Relaxed structures from a DFT study of the gas-phase reaction MoOF4 + SiH3OH → MoO(OSiH3)F3 + HF; second reactant: a molecular model of a lone silanol, in its smallest model, surface modeled: silica

They can include metastable forms and fragments. Learned potentials proposed many of the starting structures.

A free molecule (3 F, 3 H, 1 Mo, 2 O and 1 Si atoms, singlet), relaxed in ωB97X-D3(BJ):
10
pbc="F F F"
Mo -0.651 0.935 0.913
F -0.503 2.776 0.934
F 1.195 1.008 1.148
F -2.149 1.234 -0.125
O -1.238 0.488 2.375
O -0.356 -0.625 -0.003
Si 0.711 -1.313 -1.089
H -0.056 -2.282 -1.902
H 1.27 -0.235 -1.939
H 1.777 -1.984 -0.313

The reactants' complex (4 F, 4 H, 1 Mo, 2 O and 1 Si atoms, singlet), relaxed in ωB97X-D3(BJ):
12
pbc="F F F"
Mo 0.599 -1.198 0.989
F -0.172 0 2.167
F 1.315 -1.877 -0.568
F 2.212 -0.346 1.292
F -1.079 -1.393 0.22
O 0.704 -2.516 1.953
O 0.412 0.706 -0.403
H 1.124 1.347 -0.304
Si -1.005 1.206 -1.175
H -0.69 2.524 -1.781
H -1.334 0.21 -2.213
H -2.085 1.337 -0.177
